Relaxed crystal structures

La3Pd3Bi4 (I-43d), relaxed in r2SCAN+rVV10:
{"group": "I-43d", "cell": {"a": 10.164}, "sites": [["La", "12a", 0.375, 0, 0.25], ["Pd", "12b", 0.875, 0, 0.25], ["Bi", "16c", 0.0829, 0.0829, 0.0829]]}

Rh3In3Bi4 (Im-3m), relaxed in r2SCAN+rVV10:
{"group": "Im-3m", "cell": {"a": 9.691}, "sites": [["In", "12d", 0.25, 0, 0.5], ["Rh", "12e", 0.3487, 0, 0], ["Bi", "16f", 0.1629, 0.1629, 0.1629]]}

Pd3Pb3Bi4 (I-43d), relaxed in r2SCAN+rVV10:
{"group": "I-43d", "cell": {"a": 10.062}, "sites": [["Pb", "12a", 0.375, 0, 0.25], ["Pd", "12b", 0.875, 0, 0.25], ["Bi", "16c", 0.0813, 0.0813, 0.0813]]}

Pd3Tl3Bi4 (I-43d), relaxed in r2SCAN+rVV10:
{"group": "I-43d", "cell": {"a": 10.005}, "sites": [["Tl", "12a", 0.375, 0, 0.25], ["Pd", "12b", 0.875, 0, 0.25], ["Bi", "16c", 0.0787, 0.0787, 0.0787]]}

Rh3Pb3Bi4 (I4/mcm), relaxed in r2SCAN+rVV10:
{"group": "I4/mcm", "cell": {"a": 6.688, "c": 41.881}, "sites": [["Rh", "8f", 0, 0, 0.0353], ["Rh", "8f", 0, 0, 0.1064], ["Rh", "8f", 0, 0, 0.178], ["Pb", "8h", 0.1643, 0.6643, 0], ["Bi", "16l", 0.3336, 0.8336, 0.0714], ["Pb", "16l", 0.1639, 0.6639, 0.143], ["Bi", "16l", 0.3266, 0.8266, 0.2132]]}

Pd3Pb3Bi4 (R-3), relaxed in r2SCAN+rVV10:
{"group": "R-3", "cell": {"a": 12.896, "c": 11.031}, "sites": [["Pd", "18f", 0.1453, 0.4323, -0.004], ["Pb", "18f", 0.1456, 0.4305, 0.255], ["Bi", "18f", 0.14, 0.4271, 0.7381], ["Bi", "6c", 0, 0, 0.2476]]}

Pd3Pb3Bi4 (Fmmm), relaxed in r2SCAN+rVV10:
{"group": "Fmmm", "cell": {"a": 9.591, "b": 9.539, "c": 45.101}, "sites": [["Pb", "8g", 0.1611, 0, 0], ["Pb", "8h", 0, 0.3379, 0], ["Pd", "16j", 0.25, 0.25, 0.0328], ["Bi", "16n", 0.2526, 0, 0.0712], ["Bi", "16m", 0, 0.2451, 0.0704], ["Pd", "8i", 0, 0, 0.1084], ["Bi", "16n", 0.2438, 0, 0.1462], ["Bi", "16m", 0, 0.2546, 0.146], ["Pd", "16j", 0.25, 0.25, 0.1838], ["Pb", "16n", 0.337, 0, 0.2169], ["Pb", "16m", 0, 0.1631, 0.2164], ["Pd", "8f", 0.25, 0.25, 0.25]]}

Pd3Pb3Bi4 (I422), no spin, relaxed in r2SCAN+rVV10:
{"group": "I422", "cell": {"a": 6.878, "c": 41.668}, "sites": [["Pd", "2a", 0, 0, 0], ["Pd", "2b", 0, 0, 0.5], ["Pd", "4e", 0, 0, 0.0708], ["Pd", "4e", 0, 0, 0.2149], ["Pd", "4e", 0, 0, 0.2877], ["Pd", "4e", 0, 0, 0.3575], ["Pd", "4e", 0, 0, 0.4276], ["Pb", "16k", 0.1655, 0.3369, 0.0357], ["Bi", "16k", 0.328, 0.167, 0.1065], ["Bi", "16k", 0.1658, 0.3282, 0.1785], ["Pb", "8j", 0.1655, 0.6655, 0.25]]}

Pd3Pb3Bi4 (I422), relaxed in r2SCAN+rVV10:
{"group": "I422", "cell": {"a": 6.878, "c": 41.669}, "sites": [["Pd", "2a", 0, 0, 0], ["Pd", "2b", 0, 0, 0.5], ["Pd", "4e", 0, 0, 0.0708], ["Pd", "4e", 0, 0, 0.2149], ["Pd", "4e", 0, 0, 0.2877], ["Pd", "4e", 0, 0, 0.3575], ["Pd", "4e", 0, 0, 0.4276], ["Pb", "16k", 0.1655, 0.3369, 0.0357], ["Bi", "16k", 0.328, 0.167, 0.1065], ["Bi", "16k", 0.1658, 0.3282, 0.1785], ["Pb", "8j", 0.1655, 0.6655, 0.25]]}

Pd3Pb3Bi4 (R-3), no spin, relaxed in r2SCAN+rVV10:
{"group": "R-3", "cell": {"a": 12.745, "c": 11.306}, "sites": [["Pd", "18f", 0.1426, 0.4315, 0.0009], ["Bi", "18f", 0.1372, 0.4264, 0.2552], ["Pb", "18f", 0.1513, 0.4328, 0.7449], ["Bi", "6c", 0, 0, 0.2518]]}

Pd3Pb3Bi4 (P4/m), relaxed in r2SCAN:
{"group": "P4/m", "cell": {"a": 6.806, "c": 22.667}, "sites": [["Pb", "4j", 0.1806, 0.3293, 0], ["Pd", "2g", 0, 0, 0.0651], ["Pb", "8l", 0.3332, 0.1702, 0.1312], ["Pd", "2g", 0, 0, 0.1978], ["Pd", "2h", 0.5, 0.5, 0.2009], ["Bi", "8l", 0.2486, 0.2495, 0.274], ["Pd", "4i", 0, 0.5, 0.3482], ["Bi", "8l", 0.2502, 0.2498, 0.4251], ["Pd", "1b", 0, 0, 0.5], ["Pd", "1d", 0.5, 0.5, 0.5]]}

Pd3Pb3Bi4 (I4/m), relaxed in r2SCAN+rVV10:
{"group": "I4/m", "cell": {"a": 6.757, "c": 45.115}, "sites": [["Pb", "8h", 0.1821, 0.3309, 0], ["Pd", "4e", 0, 0, 0.0325], ["Pb", "16i", 0.3345, 0.1706, 0.0654], ["Pd", "4e", 0, 0, 0.0985], ["Pd", "4e", 0, 0, 0.3999], ["Bi", "16i", 0.2482, 0.2494, 0.1368], ["Pd", "8g", 0, 0.5, 0.1742], ["Bi", "16i", 0.2505, 0.25, 0.2125], ["Pd", "4e", 0, 0, 0.2497]]}

Pt3Pb3Bi4 (P4/m), relaxed in r2SCAN:
{"group": "P4/m", "cell": {"a": 6.834, "c": 22.552}, "sites": [["Pb", "4j", 0.1774, 0.3303, 0], ["Pt", "2g", 0, 0, 0.0639], ["Pb", "8l", 0.3383, 0.1683, 0.1311], ["Pt", "2g", 0, 0, 0.1947], ["Pt", "2h", 0.5, 0.5, 0.2032], ["Bi", "8l", 0.2473, 0.2495, 0.2734], ["Pt", "4i", 0, 0.5, 0.3474], ["Bi", "8l", 0.25, 0.2504, 0.4247], ["Pt", "1b", 0, 0, 0.5], ["Pt", "1d", 0.5, 0.5, 0.5]]}

Pd3Pb3Bi4 (Immm), no spin, relaxed in r2SCAN+rVV10:
{"group": "Immm", "cell": {"a": 4.846, "b": 6.726, "c": 32.43}, "sites": [["Pb", "4h", 0, 0.2664, 0.5], ["Pb", "8l", 0, 0.2523, 0.067], ["Bi", "8l", 0, 0.2537, 0.3596], ["Bi", "8l", 0, 0.253, 0.2136], ["Pd", "4i", 0, 0, 0.1395], ["Pd", "4i", 0, 0, 0.2871], ["Pd", "4i", 0, 0, 0.431]]}

Pd3Pb3Bi4 (Cmcm), relaxed in r2SCAN:
{"group": "Cmcm", "cell": {"a": 4.741, "b": 33.095, "c": 6.776}, "sites": [["Pd", "4c", 0, 0.069, 0.25], ["Pd", "4c", 0, 0.2126, 0.25], ["Pd", "4c", 0, 0.361, 0.25], ["Pb", "4c", 0, 0.9859, 0.25], ["Pb", "8f", 0, 0.4356, 0.0038], ["Bi", "8f", 0, 0.1396, 0.4999], ["Bi", "8f", 0, 0.2865, 0.4997]]}

Pd3Pb3Bi4 (Cmcm), relaxed in r2SCAN:
{"group": "Cmcm", "cell": {"a": 4.684, "b": 33.208, "c": 6.854}, "sites": [["Pd", "4c", 0, 0.0707, 0.25], ["Pd", "4c", 0, 0.2129, 0.25], ["Pd", "4c", 0, 0.3626, 0.25], ["Pb", "4c", 0, 0.9877, 0.25], ["Bi", "8f", 0, 0.4344, -0.0027], ["Bi", "8f", 0, 0.1417, 0.5019], ["Pb", "8f", 0, 0.2858, 0.4928]]}

Pd3Pb3Bi4 (Cmcm), relaxed in r2SCAN+rVV10:
{"group": "Cmcm", "cell": {"a": 4.721, "b": 32.83, "c": 6.735}, "sites": [["Pd", "4c", 0, 0.0684, 0.25], ["Pd", "4c", 0, 0.2124, 0.25], ["Pd", "4c", 0, 0.3614, 0.25], ["Pb", "4c", 0, 0.9852, 0.25], ["Pb", "8f", 0, 0.4361, 0.0031], ["Bi", "8f", 0, 0.1394, 0.4998], ["Bi", "8f", 0, 0.2866, 0.4994]]}
